Relaxed structures: Ni6SiS2

Films of Ni6SiS2 with (100) faces were cut to different thicknesses. Each has the bulk's composition, and bare surfaces. Indices refer to the conventional cell of the ordered crystal (I4mm). The in-plane lattice was held at the bulk's, and all atoms relaxed.

Ni6SiS2 (I4mm), relaxed in r2SCAN+rVV10:
{"group": "I4mm", "cell": {"a": 3.471, "c": 17.652}, "sites": [["Ni", "2a", 0, 0, 0.7075], ["Ni", "2a", 0, 0, 0.9997], ["Ni", "4b", 0, 0.5, 0.0977], ["Ni", "4b", 0, 0.5, 0.4022], ["S", "2a", 0, 0, 0.1815], ["S", "2a", 0, 0, 0.827], ["Si", "2a", 0, 0, 0.5016]]}

The (100) surface of Ni6SiS2 (I4mm), 3.5 Å film, relaxed in r2SCAN:
18
Lattice="17.7078 0.0003 0 -0.0001 3.4829 0 0 0 14.7338" pbc="T T F"
Ni 10.537 0 5.871
Ni 8.711 1.742 5.866
S 11.92 1.742 6.036
Ni 6.934 0 6.434
Ni 16.535 0 6.715
S 5.775 1.742 6.892
Ni 1.515 0 7.103
Ni 12.635 0 7.075
Si 0.114 1.742 7.222
Si 8.968 0 7.512
Ni 10.369 1.742 7.631
Ni 3.781 1.742 7.659
S 14.629 0 7.842
Ni 7.681 1.742 8.019
Ni 15.788 1.742 8.3
S 3.067 0 8.698
Ni 17.565 0 8.868
Ni 1.683 1.742 8.863

The (100) surface of Ni6SiS2 (I4mm), 3.5 Å film, relaxed in PBEsol:
18
Lattice="17.6175 0.0003 0 -0.0001 3.4671 0 0 0 14.7338" pbc="T T F"
Ni 10.465 0 5.859
Ni 8.662 1.734 5.909
S 11.841 1.734 6
Ni 6.884 0 6.505
Ni 16.459 0 6.664
S 5.741 1.734 6.97
Ni 1.563 0 7.096
Ni 12.544 0 7.067
Si 0.137 1.734 7.184
Si 8.946 0 7.55
Ni 10.372 1.734 7.638
Ni 3.735 1.734 7.667
S 14.55 0 7.764
Ni 7.65 1.734 8.069
Ni 15.693 1.734 8.229
S 3.032 0 8.733
Ni 17.47 0 8.825
Ni 1.656 1.734 8.875

The (100) surface of Ni6SiS2 (I4mm), 3.5 Å film, relaxed in r2SCAN+rVV10:
18
Lattice="17.6515 0.0003 0 -0.0001 3.4711 0 0 0 14.7338" pbc="T T F"
Ni 10.498 0 5.868
Ni 8.685 1.736 5.877
S 11.884 1.736 6.027
Ni 6.916 0 6.435
Ni 16.479 0 6.706
S 5.752 1.736 6.892
Ni 1.524 0 7.099
Ni 12.583 0 7.086
Si 0.118 1.736 7.208
Si 8.944 0 7.525
Ni 3.757 1.736 7.648
Ni 10.35 1.736 7.635
S 14.578 0 7.842
Ni 7.653 1.736 8.027
Ni 15.742 1.736 8.299
S 3.059 0 8.707
Ni 17.51 0 8.857
Ni 1.672 1.736 8.865

The (100) surface of Ni6SiS2 (I4mm), 5.2 Å film, relaxed in r2SCAN:
27
Lattice="17.7078 0.0003 0 -0.0001 3.4829 0 0 0 16.4674" pbc="T T F"
S 5.878 1.742 6.186
Ni 1.599 0 6.435
Ni 7.052 0 6.521
Ni 16.312 0 6.482
Si 0.087 1.742 6.519
S 11.871 1.742 6.525
Ni 10.539 0 6.573
Ni 8.725 1.742 6.687
Ni 3.884 1.742 6.985
Ni 0.099 0 8.234
S 3.209 0 8.234
Si 8.72 0 8.234
Ni 12.544 0 8.234
S 14.742 0 8.234
Ni 1.769 1.742 8.234
Ni 6.802 1.742 8.234
Ni 10.513 1.742 8.234
Ni 16.026 1.742 8.234
Ni 3.884 1.742 9.482
Ni 8.725 1.742 9.78
Ni 7.052 0 9.946
Ni 10.539 0 9.894
Si 0.087 1.742 9.949
S 11.871 1.742 9.942
Ni 1.599 0 10.033
Ni 16.312 0 9.985
S 5.878 1.742 10.281

The (100) surface of Ni6SiS2 (I4mm), 5.2 Å film, relaxed in PBEsol:
27
Lattice="17.6175 0.0003 0 -0.0001 3.4671 0 0 0 16.4674" pbc="T T F"
S 5.86 1.734 6.132
Ni 1.687 0 6.472
Ni 6.989 0 6.521
Ni 16.216 0 6.508
Si 0.112 1.734 6.538
S 11.803 1.734 6.546
Ni 10.475 0 6.572
Ni 8.635 1.734 6.705
Ni 3.905 1.734 6.988
Ni 0.125 0 8.234
S 3.235 0 8.234
Si 8.645 0 8.234
Ni 12.464 0 8.234
S 14.647 0 8.234
Ni 1.801 1.734 8.234
Ni 6.62 1.734 8.234
Ni 10.444 1.734 8.234
Ni 15.926 1.734 8.234
Ni 3.905 1.734 9.479
Ni 8.635 1.734 9.763
Ni 6.989 0 9.946
Ni 10.475 0 9.895
Si 0.112 1.734 9.929
S 11.803 1.734 9.921
Ni 1.687 0 9.995
Ni 16.216 0 9.959
S 5.86 1.734 10.335

The (100) surface of Ni6SiS2 (I4mm), 5.2 Å film, relaxed in r2SCAN+rVV10:
27
Lattice="17.6515 0.0003 0 -0.0001 3.4711 0 0 0 16.4674" pbc="T T F"
S 5.857 1.736 6.171
Ni 1.617 0 6.443
Ni 7.026 0 6.521
Ni 16.258 0 6.484
Si 0.094 1.736 6.519
S 11.844 1.736 6.534
Ni 10.499 0 6.573
Ni 8.688 1.736 6.691
Ni 3.873 1.736 6.983
Ni 0.103 0 8.234
S 3.21 0 8.234
Si 8.684 0 8.234
Ni 12.497 0 8.234
S 14.691 0 8.234
Ni 1.769 1.736 8.234
Ni 6.75 1.736 8.234
Ni 10.474 1.736 8.234
Ni 15.976 1.736 8.234
Ni 3.873 1.736 9.485
Ni 8.688 1.736 9.777
Ni 7.026 0 9.946
Ni 10.499 0 9.894
Si 0.094 1.736 9.948
S 11.844 1.736 9.933
Ni 1.617 0 10.025
Ni 16.258 0 9.983
S 5.857 1.736 10.296

The (100) surface of Ni6SiS2 (I4mm), 6.9 Å film, relaxed in r2SCAN:
36
Lattice="17.7078 0.0003 0 -0.0001 3.4829 0 0 0 18.2009" pbc="T T F"
Ni 16.407 0 6.194
Ni 1.403 0 6.268
Si 0.047 1.742 6.354
S 11.641 1.742 6.381
S 5.885 1.742 6.586
Ni 10.356 0 6.764
Ni 7.056 0 6.882
Ni 8.742 1.742 7.066
Ni 12.601 0 7.475
S 14.687 0 7.633
S 3.088 0 7.695
Ni 15.963 1.742 7.872
Ni 1.754 1.742 7.993
Ni 4.337 1.742 8.156
Ni 0.01 0 8.255
Si 8.787 0 8.489
Ni 10.922 1.742 8.504
Ni 6.811 1.742 8.611
Ni 15.665 0 9.59
Ni 2.068 0 9.697
Si 17.641 1.742 9.712
Ni 8.864 1.742 9.945
Ni 13.191 0 10.045
Ni 10.608 0 10.208
Ni 7.109 0 10.328
S 11.942 1.742 10.506
S 5.833 1.742 10.568
Ni 3.748 1.742 10.726
Ni 17.596 0 11.134
Ni 15.91 1.742 11.319
Ni 1.502 1.742 11.436
S 14.739 0 11.615
S 2.787 0 11.82
Si 8.901 0 11.847
Ni 10.257 1.742 11.933
Ni 7.553 1.742 12.007

The (100) surface of Ni6SiS2 (I4mm), 6.9 Å film, relaxed in PBEsol:
36
Lattice="17.6175 0.0003 0 -0.0001 3.4671 0 0 0 18.2009" pbc="T T F"
Ni 16.312 0 6.209
Ni 1.419 0 6.285
Si 0.054 1.734 6.37
S 11.577 1.734 6.385
S 5.834 1.734 6.612
Ni 10.299 0 6.742
Ni 7.005 0 6.879
Ni 8.691 1.734 7.047
Ni 12.527 0 7.488
S 14.601 0 7.644
S 3.09 0 7.71
Ni 15.871 1.734 7.878
Ni 1.772 1.734 8.006
Ni 4.32 1.734 8.206
Ni 0.017 0 8.263
Si 8.745 0 8.48
Ni 10.881 1.734 8.492
Ni 6.768 1.734 8.612
Ni 15.577 0 9.589
Ni 2.072 0 9.709
Si 17.554 1.734 9.721
Ni 8.826 1.734 9.938
Ni 13.129 0 9.995
Ni 10.58 0 10.195
Ni 7.062 0 10.323
S 11.899 1.734 10.491
S 5.792 1.734 10.557
Ni 3.718 1.734 10.712
Ni 17.499 0 11.154
Ni 15.814 1.734 11.322
Ni 1.49 1.734 11.459
S 14.643 0 11.589
S 2.769 0 11.816
Si 8.862 0 11.831
Ni 10.228 1.734 11.916
Ni 7.503 1.734 11.992

The (100) surface of Ni6SiS2 (I4mm), 6.9 Å film, relaxed in r2SCAN+rVV10:
36
Lattice="17.6515 0.0003 0 -0.0001 3.4711 0 0 0 18.2009" pbc="T T F"
Ni 16.348 0 6.196
Ni 1.41 0 6.269
Si 0.051 1.736 6.355
S 11.602 1.736 6.369
S 5.849 1.736 6.602
Ni 10.314 0 6.756
Ni 7.029 0 6.893
Ni 8.711 1.736 7.066
Ni 12.556 0 7.469
S 14.631 0 7.64
S 3.087 0 7.699
Ni 15.913 1.736 7.874
Ni 1.755 1.736 7.999
Ni 4.329 1.736 8.206
Ni 0.015 0 8.25
Si 8.766 0 8.492
Ni 10.891 1.736 8.499
Ni 6.795 1.736 8.618
Ni 15.621 0 9.583
Ni 2.065 0 9.702
Si 17.592 1.736 9.709
Ni 13.155 0 9.995
Ni 8.841 1.736 9.951
Ni 10.581 0 10.202
Ni 7.087 0 10.327
S 11.913 1.736 10.502
S 5.806 1.736 10.561
Ni 3.73 1.736 10.731
Ni 17.537 0 11.135
Ni 15.854 1.736 11.308
Ni 1.488 1.736 11.445
S 14.675 0 11.599
S 2.776 0 11.831
Si 8.877 0 11.846
Ni 10.236 1.736 11.932
Ni 7.522 1.736 12.005
